Relaxed crystal structures

Al2AsP (I-42d), relaxed in HSE06:
{"group": "I-42d", "cell": {"a": 5.578, "c": 11.148}, "sites": [["P", "4a", 0, 0, 0], ["As", "4b", 0, 0, 0.5], ["Al", "8d", 0.2385, 0.25, 0.125]]}

Ga2AsP (I-42d), relaxed in HSE06:
{"group": "I-42d", "cell": {"a": 5.57, "c": 11.13}, "sites": [["P", "4a", 0, 0, 0], ["As", "4b", 0, 0, 0.5], ["Ga", "8d", 0.2377, 0.25, 0.125]]}

ScAlAs2 (I-42d), relaxed in HSE06:
{"group": "I-42d", "cell": {"a": 6.005, "c": 11.37}, "sites": [["Al", "4a", 0, 0, 0], ["Sc", "4b", 0, 0, 0.5], ["As", "8d", 0.2252, 0.25, 0.125]]}

ScAs (F-43m), relaxed in HSE06:
{"group": "F-43m", "cell": {"a": 6.098}, "sites": [["Sc", "4a", 0, 0, 0], ["As", "4c", 0.25, 0.25, 0.25]]}

B2AsP (I-42d), relaxed in HSE06:
{"group": "I-42d", "cell": {"a": 4.647, "c": 9.279}, "sites": [["P", "4a", 0, 0, 0], ["As", "4b", 0, 0, 0.5], ["B", "8d", 0.2317, 0.25, 0.125]]}
